Relaxed structures: In5P3S3

In In5P3S3, one P atom in 9 (site 2 of 2) was replaced by Se or Sb. All runs used one cell of 33 atoms, in which the atoms and the lattice relaxed.

In5P3S3 (Pm), relaxed in r2SCAN:
{"group": "Pm", "cell": {"a": 4.102, "b": 12.274, "c": 5.847, "beta": 90.01}, "sites": [["In", "1a", 0, 0, 0.0002], ["In", "2c", 0.5, 0.1708, 0.4955], ["In", "2c", 0, 0.3439, 0.989], ["P", "1a", 0.5, 0, 0.7439], ["P", "2c", 0, 0.1732, 0.2407], ["S", "1b", 0.0003, 0.5, 0.2366], ["S", "2c", 0.4999, 0.3414, 0.7305]]}

In5P3S3 (Pm), relaxed in PBEsol:
{"group": "Pm", "cell": {"a": 4.075, "b": 12.194, "c": 5.807, "beta": 90.02}, "sites": [["In", "1a", 0.9999, 0, 0.0014], ["In", "2c", 0.5, 0.1717, 0.4969], ["In", "2c", 0.9999, 0.3446, 0.9883], ["P", "1a", 0.4999, 0, 0.7442], ["P", "2c", 0.9999, 0.1737, 0.2406], ["S", "1b", 0.0009, 0.5, 0.2412], ["S", "2c", 0.4999, 0.3448, 0.7268]]}

In5P3S3 (Pm), relaxed in HSE06:
{"group": "Pm", "cell": {"a": 4.103, "b": 12.287, "c": 5.865, "beta": 90.0}, "sites": [["In", "1a", 0, 0, 0], ["In", "2c", 0.5, 0.1698, 0.5048], ["In", "2c", 0, 0.3429, 0.0112], ["P", "1a", 0.5001, 0, 0.2556], ["P", "2c", 0, 0.1727, 0.7588], ["S", "1b", 0.9998, 0.5, 0.7695], ["S", "2c", 0.5, 0.3383, 0.2667]]}

Se substituting for P (site 2 of 2) in In5P3S3 (Pm), 1 in 9, relaxed in r2SCAN:
33
Lattice="-4.1269 0.0124 -5.8796 8.269 0.0187 -5.8902 -0.0063 -12.3672 0.0304" pbc="T T T"
In 4.138 -8.083 -11.681
In 4.138 -4.228 -11.709
P 2.093 -0.001 -10.264
S 2.068 -4.176 -10.211
S 2.122 -8.117 -10.106
In 1.975 -10.251 -8.831
In 2.065 -2.109 -8.803
S 0.029 -6.172 -7.258
P 0.005 -2.13 -7.319
P 4.147 -2.128 -7.347
P -0.001 -10.209 -7.248
Se 4.141 -10.172 -7.233
S 4.136 -6.161 -7.241
In 0.009 -0.005 -5.901
In -0.001 -8.077 -5.79
In 0.004 -4.231 -5.833
In 4.138 -4.2 -5.845
In 4.125 -0.102 -5.819
In 4.115 -7.923 -5.614
P -2.064 -0.014 -4.407
P 2.049 0.011 -4.365
S -2.067 -8.14 -4.286
S -2.056 -4.191 -4.326
S 2.075 -4.17 -4.338
S 2.007 -8.144 -4.214
In -1.978 -10.258 -2.977
In 2.06 -10.258 -2.862
In -2.047 -2.109 -2.931
In 2.058 -2.105 -2.917
P -0.011 -10.234 -1.373
S -0.001 -6.2 -1.364
P -0.001 -2.155 -1.425
In -0.005 -0.02 -0.024

Se substituting for P (site 2 of 2) in In5P3S3 (Pm), 1 in 9, relaxed in PBEsol:
33
Lattice="-4.1071 0.0152 -5.8364 8.2169 0.021 -5.8382 -0.0058 -12.2726 0.0359" pbc="T T T"
In 4.107 -8.009 -11.574
In 4.106 -4.202 -11.61
P 2.075 0.003 -10.188
S 2.047 -4.183 -10.11
S 2.107 -8.006 -9.99
In 1.958 -10.158 -8.761
In 2.045 -2.1 -8.742
P -0.003 -2.116 -7.263
P 4.117 -2.115 -7.29
P -0.007 -10.118 -7.185
Se 4.11 -10.086 -7.166
S 0.027 -6.127 -7.23
S 4.107 -6.124 -7.205
In 0.005 -0.001 -5.863
In 0 -4.204 -5.783
In 4.11 -4.176 -5.792
In 4.097 -0.099 -5.775
In -0.002 -8.002 -5.731
In 4.089 -7.856 -5.55
P -2.056 -0.01 -4.379
P 2.026 -12.255 -4.296
S -2.049 -4.198 -4.273
S 2.058 -4.177 -4.284
S -2.06 -8.03 -4.226
S 1.988 -8.026 -4.141
In -1.968 -10.165 -2.956
In -2.035 -2.101 -2.919
In 2.045 -2.097 -2.903
In 2.047 -10.162 -2.84
P -0.011 -10.149 -1.357
S 0.001 -6.16 -1.383
P -0.002 -2.147 -1.416
In -0.002 -0.022 -0.034

Se substituting for P (site 2 of 2) in In5P3S3 (Pm), 1 in 9, relaxed in HSE06:
33
Lattice="-4.1437 0.0186 -5.9007 8.2899 0.0204 -5.9024 -0.0017 -12.3654 0.0403" pbc="T T T"
In 4.156 -8.081 -11.695
In 4.145 -4.202 -11.745
S 2.069 -4.124 -10.267
P 2.096 0.01 -10.299
S 2.121 -8.15 -10.154
In 1.976 -10.25 -8.838
In 2.065 -2.085 -8.824
P 4.151 -2.117 -7.371
P -0.006 -10.209 -7.263
P -0.003 -2.119 -7.348
Se 4.154 -10.179 -7.25
S 0.02 -6.171 -7.242
S 4.138 -6.164 -7.22
In 0 -4.214 -5.851
In 4.146 -4.185 -5.856
In 0.003 -0.001 -5.915
In -0.005 -8.082 -5.79
In 4.139 -0.099 -5.825
In 4.133 -7.928 -5.605
S -2.069 -4.145 -4.365
S 2.075 -4.129 -4.371
P -2.075 -0.009 -4.423
P 2.052 0.012 -4.386
S -2.071 -8.171 -4.298
S 2.02 -8.19 -4.25
In -1.974 -10.267 -2.968
In 2.071 -10.271 -2.855
In -2.056 -2.093 -2.938
In 2.064 -2.091 -2.922
P -0.004 -10.234 -1.37
P -0.002 -2.144 -1.439
S -0.006 -6.199 -1.33
In 0 -0.017 -0.02

Sb substituting for P (site 2 of 2) in In5P3S3 (Pm), 1 in 9, relaxed in r2SCAN:
33
Lattice="-4.1336 -0.004 -5.8931 8.267 -0.0014 -5.893 -0.0027 -12.395 -0.0066" pbc="T T T"
In 4.121 -8.157 -11.749
In 4.125 -4.266 -11.71
P 2.071 -0.068 -10.283
S 2.09 -8.139 -10.179
S 2.07 -4.215 -10.196
In 1.944 -10.31 -8.934
In 2.079 -2.137 -8.791
P -0.021 -10.269 -7.339
Sb 4.133 -10.213 -7.29
S 0.037 -6.18 -7.279
P 0.003 -2.164 -7.33
P 4.15 -2.181 -7.333
S 4.099 -6.133 -7.217
In 0.024 -8.14 -5.886
In 0.02 -0.028 -5.928
In 0.005 -4.256 -5.831
In 4.141 -4.209 -5.801
In 4.117 -0.149 -5.82
In 4.105 -7.961 -5.674
S -2.035 -8.199 -4.399
P -2.043 -0.034 -4.437
P 2.038 -0.03 -4.358
S 1.996 -8.161 -4.252
S -2.062 -4.196 -4.329
S 2.062 -4.181 -4.315
In -1.944 -10.3 -3.044
In 2.06 -10.3 -2.924
In -2.052 -2.107 -2.93
In 2.043 -2.117 -2.889
P 0.016 -10.268 -1.431
S -0.008 -6.192 -1.358
P -0.016 -2.158 -1.405
In -0.006 -0.01 -0.009

Sb substituting for P (site 2 of 2) in In5P3S3 (Pm), 1 in 9, relaxed in PBEsol:
33
Lattice="-4.1064 -0.0011 -5.8557 8.2123 -0.0003 -5.8554 -0.0009 -12.3183 -0.0018" pbc="T T T"
In 4.094 -8.096 -11.666
In 4.096 -4.242 -11.632
P 2.058 -0.063 -10.219
S 2.082 -8.047 -10.083
S 2.055 -4.224 -10.111
In 1.935 -10.232 -8.88
In 2.065 -2.131 -8.744
P -0.016 -10.197 -7.285
S 0.046 -6.141 -7.256
P 0.002 -2.152 -7.285
P 4.123 -2.174 -7.289
Sb 4.109 -10.143 -7.233
S 4.063 -6.101 -7.19
In 0.021 -0.024 -5.899
In 0.03 -8.08 -5.84
In 0.005 -4.232 -5.793
In 4.113 -4.19 -5.762
In 4.089 -0.152 -5.788
In 4.08 -7.902 -5.622
P -2.031 -0.031 -4.414
S -2.02 -8.111 -4.349
S -2.049 -4.204 -4.284
S 2.048 -4.188 -4.27
P 2.024 -0.026 -4.331
S 1.982 -8.07 -4.193
In -1.93 -10.226 -3.03
In 2.05 -10.224 -2.907
In -2.038 -2.1 -2.922
In 2.027 -2.11 -2.879
P 0.016 -10.198 -1.418
S -0.007 -6.155 -1.372
P -0.017 -2.149 -1.396
In -0.007 -0.008 -0.018

Sb substituting for P (site 2 of 2) in In5P3S3 (Pm), 1 in 9, relaxed in HSE06:
33
Lattice="-4.1339 -0.0043 -5.9113 8.2695 -0.0011 -5.9125 -0.0032 -12.4092 -0.0068" pbc="T T T"
In 4.123 -8.18 -11.786
In 4.128 -4.258 -11.746
P 2.072 -0.066 -10.32
S 2.089 -8.189 -10.231
S 2.072 -4.179 -10.246
In 1.944 -10.335 -8.959
In 2.08 -2.125 -8.818
P -0.021 -10.288 -7.363
P 0.004 -2.159 -7.354
P 4.15 -2.175 -7.357
Sb 4.133 -10.233 -7.319
S 0.036 -6.188 -7.264
S 4.102 -6.14 -7.206
In 0.023 -8.162 -5.901
In 0.02 -0.028 -5.944
In 0.006 -4.248 -5.848
In 4.142 -4.202 -5.82
In 4.119 -0.148 -5.838
In 4.107 -7.986 -5.696
P -2.044 -0.035 -4.452
S -2.037 -8.249 -4.428
S -2.062 -4.163 -4.359
P 2.04 -0.029 -4.376
S 2.001 -8.209 -4.285
S 2.064 -4.146 -4.345
In -1.946 -10.326 -3.05
In 2.061 -10.324 -2.932
In -2.053 -2.098 -2.936
In 2.045 -2.105 -2.897
P 0.016 -10.287 -1.44
P -0.014 -2.153 -1.414
S -0.008 -6.199 -1.326
In -0.005 -0.01 -0.008
